Relaxed structures from a DFT study of one Pd atom on free-standing monolayer 1H-MoS2 with a 21.8° tilt boundary of pentagons and heptagons, with S-S bonds

They can include metastable forms and reference structures, such as a clean host or a free molecule. Learned potentials proposed many of the starting structures, and made any amorphous part.

A slab (Mo40PdS80), relaxed in r2SCAN+rVV10:
121
Lattice="16.932 0 0 0 20.971 0 0 0 17" pbc="T T F"
S 12.174 -0.001 6.34
S 6.615 1.048 6.283
S 15.093 1.038 6.27
S 4.193 3.06 6.335
S 12.655 3.051 6.317
S 10.251 5.012 6.342
S 2.351 8.202 6.317
S 10.82 8.201 6.311
S 5.448 9.043 6.278
S 13.919 9.039 6.279
S 5.448 11.928 6.279
S 13.919 11.932 6.28
S 2.351 12.769 6.319
S 10.82 12.77 6.313
S 10.251 15.959 6.345
S 4.193 17.91 6.337
S 12.655 17.919 6.319
S 6.615 19.921 6.284
S 15.093 19.932 6.272
S 3.672 -0.001 6.402
S 1.236 1.781 6.446
S 9.677 1.776 6.398
S 7.257 4.026 6.351
S 15.736 3.987 6.367
S 1.792 5.008 6.36
S 4.796 6.069 6.358
S 13.268 6.059 6.353
S 7.91 7.181 6.364
S 16.379 7.163 6.371
S 8.394 10.486 6.379
S 16.862 10.486 6.384
S 7.91 13.79 6.366
S 16.379 13.808 6.373
S 4.796 14.902 6.36
S 13.268 14.912 6.355
S 1.792 15.963 6.362
S 7.257 16.944 6.353
S 15.736 16.983 6.369
S 1.236 19.189 6.448
S 9.677 19.194 6.399
Mo 10.426 0 7.912
Mo 4.812 1.426 7.935
Mo 13.27 1.412 7.918
Mo 7.885 2.303 7.912
Mo 16.382 2.262 7.934
Mo 2.42 3.299 7.941
Mo 10.869 3.283 7.906
Mo 5.427 4.377 7.915
Mo 13.886 4.357 7.907
Mo 0.012 5.395 7.913
Mo 8.477 5.413 7.9
Mo 2.968 6.413 7.907
Mo 11.434 6.405 7.895
Mo 6.078 7.396 7.896
Mo 14.545 7.386 7.896
Mo 0.595 8.664 7.896
Mo 9.063 8.67 7.891
Mo 3.744 9.326 7.891
Mo 12.211 9.326 7.887
Mo 6.485 10.485 7.89
Mo 14.952 10.485 7.891
Mo 3.744 11.644 7.892
Mo 12.211 11.645 7.889
Mo 0.595 12.306 7.897
Mo 9.063 12.3 7.892
Mo 6.078 13.575 7.898
Mo 14.545 13.585 7.898
Mo 2.967 14.558 7.909
Mo 11.434 14.566 7.897
Mo 0.012 15.576 7.915
Mo 8.477 15.557 7.903
Mo 5.426 16.593 7.918
Mo 13.886 16.613 7.909
Mo 2.42 17.671 7.943
Mo 10.869 17.688 7.908
Mo 7.885 18.668 7.914
Mo 16.382 18.709 7.936
Mo 4.811 19.544 7.937
Mo 13.27 19.558 7.92
Mo 1.89 0 7.968
S 9.682 1.784 9.421
S 13.263 6.071 9.444
S 7.912 7.19 9.427
S 16.373 7.179 9.431
S 8.393 10.485 9.402
S 16.857 10.485 9.405
S 7.912 13.78 9.429
S 16.373 13.791 9.433
S 13.263 14.899 9.446
S 9.682 19.188 9.422
S 3.746 0 9.524
S 12.166 0 9.492
S 1.177 1.908 9.526
S 4.211 3.079 9.525
S 12.648 3.064 9.503
S 7.268 4.036 9.467
S 15.716 4.013 9.466
S 1.791 5.044 9.48
S 10.252 5.022 9.457
S 4.802 6.087 9.453
S 2.351 8.219 9.477
S 10.821 8.209 9.469
S 5.448 9.049 9.506
S 13.913 9.044 9.503
S 5.448 11.92 9.507
S 13.914 11.926 9.504
S 2.351 12.751 9.479
S 10.821 12.761 9.471
S 4.802 14.883 9.455
S 1.791 15.927 9.482
S 10.252 15.949 9.459
S 7.268 16.934 9.469
S 15.716 16.958 9.468
S 4.211 17.892 9.527
S 12.648 17.907 9.504
S 1.177 19.063 9.528
S 15.077 1.04 9.588
S 6.644 1.05 9.561
S 6.644 19.921 9.562
S 15.077 19.931 9.589
Pd 1.644 0.001 10.73

A slab (Mo40PdS80), relaxed in r2SCAN+rVV10:
121
Lattice="16.932 0 0 0 20.971 0 0 0 17" pbc="T T F"
S 6.636 1.049 6.228
S 2.361 8.21 6.248
S 10.829 8.202 6.247
S 13.926 9.042 6.212
S 5.457 9.053 6.213
S 5.454 11.941 6.224
S 13.92 11.938 6.223
S 6.622 19.922 6.245
S 3.696 0.008 6.323
S 15.113 1.006 6.262
S 12.673 3.043 6.275
S 4.208 3.066 6.265
S 7.273 4.027 6.287
S 15.749 3.986 6.312
S 1.804 5.02 6.287
S 10.264 5.011 6.282
S 4.81 6.077 6.288
S 13.28 6.056 6.291
S 7.92 7.187 6.298
S 16.388 7.169 6.301
S 8.399 10.494 6.318
S 16.868 10.489 6.32
S 2.359 12.784 6.268
S 10.82 12.778 6.26
S 7.912 13.803 6.318
S 16.381 13.803 6.324
S 4.798 14.916 6.318
S 13.266 14.92 6.32
S 1.792 15.971 6.332
S 10.252 15.973 6.313
S 7.259 16.954 6.314
S 4.184 17.921 6.3
S 12.654 17.926 6.309
S 15.104 19.897 6.319
S 12.191 20.966 6.322
S 1.243 1.808 6.355
S 9.696 1.775 6.352
S 15.747 17.009 6.413
S 1.195 19.192 6.447
S 9.684 19.201 6.374
Mo 5.438 4.384 7.845
Mo 0.028 5.406 7.844
Mo 8.487 5.419 7.837
Mo 2.98 6.42 7.836
Mo 11.445 6.407 7.833
Mo 6.088 7.403 7.829
Mo 14.555 7.389 7.829
Mo 0.604 8.667 7.828
Mo 9.071 8.675 7.827
Mo 3.751 9.333 7.826
Mo 12.218 9.325 7.822
Mo 6.491 10.492 7.83
Mo 14.957 10.485 7.828
Mo 3.75 11.649 7.836
Mo 12.211 11.644 7.829
Mo 0.602 12.299 7.842
Mo 9.063 12.304 7.837
Mo 6.081 13.583 7.85
Mo 10.433 0.012 7.884
Mo 1.941 0.051 7.907
Mo 4.822 1.433 7.871
Mo 13.28 1.418 7.894
Mo 7.899 2.309 7.857
Mo 16.413 2.271 7.883
Mo 2.429 3.307 7.864
Mo 10.879 3.29 7.855
Mo 13.902 4.362 7.852
Mo 14.546 13.579 7.852
Mo 2.975 14.565 7.871
Mo 11.428 14.564 7.856
Mo 0.026 15.542 7.886
Mo 8.476 15.564 7.864
Mo 5.428 16.606 7.877
Mo 13.866 16.602 7.896
Mo 2.422 17.686 7.915
Mo 10.865 17.693 7.89
Mo 7.886 18.672 7.881
Mo 4.807 19.564 7.892
Mo 13.263 19.56 7.923
Mo 16.404 18.713 8.009
S 8.397 10.485 9.342
S 16.862 10.477 9.342
S 1.252 1.841 9.414
S 9.687 1.803 9.378
S 7.274 4.047 9.403
S 15.747 4.029 9.406
S 1.804 5.047 9.408
S 10.259 5.033 9.398
S 4.812 6.093 9.384
S 13.276 6.079 9.382
S 7.92 7.196 9.361
S 16.385 7.185 9.363
S 2.361 8.221 9.41
S 10.829 8.212 9.405
S 13.921 9.043 9.438
S 5.455 9.052 9.441
S 13.912 11.913 9.448
S 2.358 12.746 9.428
S 10.819 12.75 9.419
S 7.913 13.779 9.381
S 16.379 13.754 9.392
S 4.81 14.89 9.413
S 13.247 14.872 9.412
S 1.796 15.934 9.447
S 10.246 15.942 9.427
S 7.266 16.939 9.433
S 9.676 19.2 9.395
S 3.728 0.036 9.458
S 12.162 0.021 9.477
S 6.647 1.064 9.501
S 4.219 3.092 9.453
S 12.654 3.086 9.456
S 5.453 11.922 9.451
S 15.689 16.822 9.482
S 4.221 17.909 9.488
S 12.641 17.9 9.499
S 1.339 19.211 9.496
S 6.638 19.934 9.515
S 15.086 1.143 9.577
S 15.036 20.029 9.613
Pd 16.438 18.556 10.788

A slab (Mo40PdS80), relaxed in r2SCAN+rVV10:
121
Lattice="16.932 0 0 0 20.971 0 0 0 17" pbc="T T F"
S 5.467 9.03 6.712
S 13.917 9.039 6.707
S 5.467 11.94 6.711
S 13.918 11.931 6.706
S 6.619 1.037 6.779
S 10.262 4.999 6.823
S 4.814 6.036 6.827
S 13.265 6.062 6.828
S 7.919 7.15 6.817
S 16.387 7.191 6.818
S 2.37 8.187 6.754
S 10.817 8.194 6.752
S 8.403 10.485 6.812
S 16.868 10.485 6.806
S 2.37 12.783 6.753
S 10.817 12.777 6.751
S 7.919 13.82 6.816
S 16.387 13.779 6.817
S 4.814 14.934 6.825
S 13.265 14.908 6.826
S 1.802 15.977 6.849
S 10.262 15.972 6.822
S 6.619 19.935 6.778
S 3.721 0 6.882
S 12.194 0 6.94
S 9.717 1.782 6.911
S 4.178 3.034 6.853
S 12.685 3.043 6.866
S 7.277 3.962 6.855
S 15.731 4.045 6.89
S 1.801 4.993 6.851
S 15.731 16.926 6.889
S 7.277 17.009 6.854
S 4.178 17.937 6.851
S 12.685 17.928 6.865
S 9.717 19.189 6.911
S 15.11 1.059 6.963
S 15.11 19.913 6.963
S 1.187 1.764 7.064
S 1.188 19.207 7.062
Mo 6.091 7.388 8.344
Mo 14.547 7.414 8.346
Mo 0.613 8.689 8.329
Mo 9.063 8.668 8.331
Mo 3.756 9.329 8.318
Mo 12.212 9.327 8.317
Mo 6.496 10.485 8.32
Mo 14.954 10.485 8.316
Mo 3.756 11.642 8.318
Mo 12.212 11.644 8.316
Mo 0.613 12.282 8.328
Mo 9.063 12.303 8.33
Mo 6.091 13.583 8.342
Mo 14.547 13.556 8.345
Mo 7.95 2.242 8.425
Mo 10.878 3.305 8.423
Mo 5.439 4.353 8.404
Mo 13.89 4.419 8.43
Mo 8.485 5.395 8.375
Mo 0.027 5.469 8.394
Mo 2.986 6.418 8.37
Mo 11.428 6.422 8.362
Mo 11.428 14.549 8.36
Mo 2.986 14.553 8.368
Mo 0.027 15.502 8.392
Mo 8.485 15.576 8.373
Mo 5.439 16.618 8.402
Mo 13.891 16.552 8.428
Mo 10.878 17.666 8.421
Mo 7.95 18.729 8.424
Mo 10.394 0 8.466
Mo 4.823 1.408 8.462
Mo 13.254 1.439 8.523
Mo 2.419 3.305 8.458
Mo 2.419 17.665 8.457
Mo 13.254 19.532 8.522
Mo 4.823 19.562 8.461
Mo 2.084 0 8.553
Mo 16.313 2.443 8.568
Mo 16.313 18.527 8.567
Pd 16.627 0 9.775
S 8.394 10.486 9.837
S 16.859 10.486 9.837
S 7.285 4.007 9.945
S 10.249 5.061 9.946
S 4.822 6.093 9.915
S 13.248 6.144 9.925
S 7.916 7.192 9.879
S 16.384 7.258 9.887
S 2.37 8.243 9.917
S 10.817 8.24 9.915
S 5.459 9.054 9.937
S 13.908 9.069 9.94
S 5.458 11.918 9.936
S 13.908 11.902 9.94
S 2.37 12.728 9.916
S 10.817 12.731 9.914
S 16.384 13.713 9.886
S 7.916 13.779 9.878
S 13.248 14.827 9.924
S 4.822 14.878 9.913
S 10.249 15.909 9.944
S 7.285 16.964 9.943
S 9.704 1.825 9.965
S 4.22 3.09 10.033
S 12.628 3.145 10.047
S 15.726 4.225 10.023
S 1.807 5.083 9.965
S 1.807 15.887 9.963
S 15.726 16.745 10.021
S 12.629 17.825 10.045
S 4.22 17.88 10.032
S 9.704 19.145 9.965
S 3.806 -0.001 10.105
S 12.154 -0.001 10.064
S 6.658 1.04 10.102
S 1.282 1.853 10.08
S 1.281 19.117 10.079
S 6.657 19.93 10.102
S 14.96 1.412 10.294
S 14.96 19.558 10.293

A slab (Mo40PdS80, net moment 2 μB), relaxed in r2SCAN+rVV10:
121
Lattice="16.932 0 0 0 20.971 0 0 0 17" pbc="T T F"
S 5.462 9.035 6.714
S 13.916 9.038 6.716
S 5.461 11.935 6.714
S 13.916 11.933 6.716
S 6.631 1.048 6.821
S 7.266 4.007 6.849
S 10.256 4.998 6.836
S 4.808 6.051 6.83
S 13.262 6.059 6.84
S 7.917 7.168 6.821
S 16.386 7.192 6.826
S 2.366 8.193 6.758
S 10.817 8.194 6.76
S 8.399 10.485 6.816
S 16.864 10.485 6.812
S 2.365 12.777 6.757
S 10.817 12.777 6.759
S 7.916 13.801 6.821
S 16.386 13.778 6.825
S 4.807 14.919 6.829
S 13.262 14.912 6.839
S 10.255 15.973 6.836
S 7.265 16.962 6.848
S 6.63 19.92 6.82
S 3.734 0 6.882
S 12.215 0 6.938
S 9.707 1.762 6.942
S 4.179 3.047 6.857
S 12.676 3.041 6.884
S 15.732 4.045 6.908
S 1.802 4.999 6.856
S 1.801 15.971 6.855
S 15.732 16.925 6.907
S 4.178 17.923 6.856
S 12.676 17.93 6.883
S 9.705 19.211 6.943
S 15.121 1.062 6.995
S 15.121 19.909 6.995
S 1.193 1.759 7.07
S 1.193 19.212 7.07
Mo 6.087 7.399 8.349
Mo 0.61 8.692 8.335
Mo 9.062 8.677 8.337
Mo 3.753 9.33 8.323
Mo 12.208 9.328 8.325
Mo 6.491 10.485 8.325
Mo 14.952 10.485 8.324
Mo 3.753 11.641 8.322
Mo 12.207 11.643 8.325
Mo 0.61 12.279 8.335
Mo 9.062 12.294 8.337
Mo 6.086 13.571 8.348
Mo 7.906 2.309 8.436
Mo 10.867 3.304 8.436
Mo 5.435 4.375 8.41
Mo 13.889 4.417 8.443
Mo 8.477 5.42 8.383
Mo 0.032 5.472 8.403
Mo 2.982 6.427 8.375
Mo 11.425 6.423 8.371
Mo 14.546 7.413 8.355
Mo 14.546 13.558 8.355
Mo 2.981 14.543 8.375
Mo 11.424 14.548 8.371
Mo 0.031 15.498 8.402
Mo 8.476 15.551 8.382
Mo 5.434 16.595 8.409
Mo 13.888 16.554 8.443
Mo 10.867 17.668 8.435
Mo 7.904 18.659 8.435
Mo 2.104 0 8.55
Mo 10.448 0.002 8.482
Mo 4.813 1.42 8.469
Mo 13.258 1.434 8.538
Mo 2.423 3.315 8.463
Mo 2.422 17.655 8.462
Mo 4.811 19.55 8.468
Mo 13.258 19.537 8.538
Mo 16.32 2.447 8.584
Mo 16.32 18.523 8.583
S 8.388 10.485 9.846
S 16.856 10.485 9.844
S 4.816 6.108 9.922
S 13.245 6.145 9.935
S 7.912 7.211 9.887
S 16.384 7.261 9.895
S 2.366 8.249 9.924
S 10.815 8.242 9.923
S 5.452 9.059 9.944
S 13.907 9.069 9.948
S 5.452 11.912 9.944
S 13.907 11.902 9.948
S 2.366 12.721 9.924
S 10.814 12.729 9.923
S 16.384 13.709 9.895
S 7.912 13.759 9.887
S 13.244 14.826 9.934
S 4.815 14.861 9.922
Pd 16.669 0 9.95
S 9.69 1.807 9.963
S 4.22 3.104 10.039
S 7.273 4.056 9.967
S 15.73 4.237 10.033
S 1.81 5.09 9.972
S 10.241 5.064 9.954
S 1.81 15.88 9.972
S 10.24 15.907 9.953
S 15.729 16.734 10.033
S 7.272 16.913 9.967
S 4.219 17.865 10.039
S 9.688 19.165 9.962
S 3.813 0 10.115
S 12.17 0 10.096
S 6.667 1.055 10.073
S 1.291 1.855 10.096
S 12.617 3.147 10.058
S 12.616 17.824 10.058
S 1.29 19.115 10.095
S 6.665 19.913 10.073
S 14.969 1.426 10.286
S 14.969 19.545 10.285

A slab (Mo40PdS80), relaxed in r2SCAN+rVV10:
121
Lattice="16.932 0 0 0 20.971 0 0 0 17" pbc="T T F"
S 3.638 -0.001 6.927
S 12.319 -0.001 6.946
S 6.599 1.047 6.877
S 15.126 1.472 6.859
S 4.193 3.082 6.904
S 12.632 3.155 6.923
S 7.269 4.015 6.941
S 15.738 4.312 6.939
S 10.232 5.033 6.94
S 1.824 5.105 6.936
S 13.23 6.159 6.946
S 10.803 8.228 6.918
S 2.383 8.25 6.911
S 5.47 9.049 6.888
S 13.896 9.073 6.881
S 5.469 11.924 6.89
S 13.895 11.9 6.884
S 2.382 12.721 6.915
S 10.802 12.744 6.922
S 1.823 15.865 6.941
S 10.23 15.939 6.945
S 15.737 16.658 6.943
S 7.267 16.953 6.944
S 12.63 17.815 6.927
S 4.191 17.886 6.908
S 15.125 19.497 6.861
S 6.597 19.919 6.878
S 9.706 1.753 6.991
S 1.226 1.893 7.001
S 4.829 6.083 6.953
S 7.915 7.187 6.965
S 16.392 7.31 6.956
S 8.392 10.486 6.986
S 16.853 10.486 6.979
S 16.391 13.662 6.96
S 7.913 13.784 6.969
S 13.229 14.812 6.951
S 4.827 14.887 6.958
S 1.225 19.076 7.004
S 9.703 19.218 6.994
Mo 1.888 0 8.5
Mo 10.524 0.002 8.5
Pd 15.722 0 8.5
Mo 4.756 1.418 8.5
Mo 13.345 1.542 8.499
Mo 7.897 2.289 8.499
Mo 16.363 2.618 8.499
Mo 10.846 3.304 8.499
Mo 2.428 3.368 8.499
Mo 5.438 4.37 8.5
Mo 13.871 4.507 8.499
Mo 8.466 5.414 8.5
Mo 0.061 5.593 8.5
Mo 11.405 6.437 8.5
Mo 3.005 6.461 8.501
Mo 6.097 7.402 8.501
Mo 14.545 7.453 8.502
Mo 0.626 8.733 8.503
Mo 9.054 8.679 8.502
Mo 3.762 9.339 8.503
Mo 12.198 9.328 8.503
Mo 6.5 10.485 8.504
Mo 14.944 10.486 8.505
Mo 3.762 11.631 8.505
Mo 12.197 11.643 8.505
Mo 0.625 12.238 8.506
Mo 9.053 12.291 8.505
Mo 14.544 13.518 8.506
Mo 6.096 13.568 8.506
Mo 3.003 14.509 8.506
Mo 11.404 14.534 8.505
Mo 0.059 15.378 8.505
Mo 8.465 15.557 8.505
Mo 13.87 16.464 8.504
Mo 5.437 16.6 8.504
Mo 2.427 17.602 8.503
Mo 10.845 17.668 8.503
Mo 16.363 18.353 8.502
Mo 7.894 18.678 8.502
Mo 13.344 19.429 8.501
Mo 4.755 19.551 8.501
S 9.705 1.754 10.007
S 1.225 1.893 9.997
S 4.829 6.081 10.048
S 7.915 7.185 10.038
S 16.392 7.308 10.047
S 8.393 10.484 10.022
S 16.853 10.484 10.03
S 7.914 13.785 10.042
S 1.225 19.079 10
S 9.703 19.221 10.009
S 3.638 0.001 10.074
S 12.319 0.001 10.054
S 6.599 1.049 10.122
S 15.126 1.473 10.139
S 4.192 3.083 10.095
S 12.632 3.155 10.075
S 7.269 4.014 10.058
S 15.738 4.311 10.06
S 10.232 5.031 10.059
S 1.824 5.104 10.064
S 13.23 6.157 10.055
S 2.383 8.247 10.093
S 10.803 8.226 10.086
S 5.47 9.046 10.118
S 13.896 9.07 10.125
S 5.469 11.922 10.121
S 13.895 11.899 10.127
S 2.382 12.721 10.097
S 10.802 12.744 10.089
S 16.391 13.662 10.051
S 13.229 14.814 10.06
S 4.827 14.888 10.053
S 1.823 15.867 10.069
S 10.23 15.941 10.063
S 15.737 16.661 10.065
S 7.267 16.955 10.063
S 12.63 17.818 10.079
S 4.191 17.889 10.098
S 15.125 19.5 10.141
S 6.597 19.921 10.124
